Relaxed structures: HgReO3

In HgReO3, a fraction x of the Re atoms was replaced by Mn. Every composition used one cell of 10 atoms with 2 of these sites, and the atoms and the lattice relaxed.

HgReO3 (Pm-3m), relaxed in PBE:
{"group": "Pm-3m", "cell": {"a": 3.947}, "sites": [["Hg", "1a", 0, 0, 0], ["O", "3c", 0, 0.5, 0.5], ["Re", "1b", 0.5, 0.5, 0.5]]}

Hg2MnReO6 (Fm-3m), spin-polarized, not the ground state, unstable to distortion according to a learned potential, relaxed in r2SCAN:
{"group": "Fm-3m", "cell": {"a": 7.86}, "sites": [["Hg", "8c", 0.25, 0.25, 0.25], ["Mn", "4a", 0, 0, 0], ["O", "24e", 0, 0, 0.2599], ["Re", "4b", 0, 0, 0.5]]}

HgMnO3 (Pm-3m), spin-polarized, relaxed in PBE:
{"group": "Pm-3m", "cell": {"a": 3.802}, "sites": [["Hg", "1a", 0, 0, 0], ["Mn", "1b", 0.5, 0.5, 0.5], ["O", "3c", 0, 0.5, 0.5]]}

HgMnO3 (Pm-3m), spin-polarized, relaxed in r2SCAN:
{"group": "Pm-3m", "cell": {"a": 3.76}, "sites": [["Hg", "1a", 0, 0, 0], ["Mn", "1b", 0.5, 0.5, 0.5], ["O", "3c", 0, 0.5, 0.5]]}
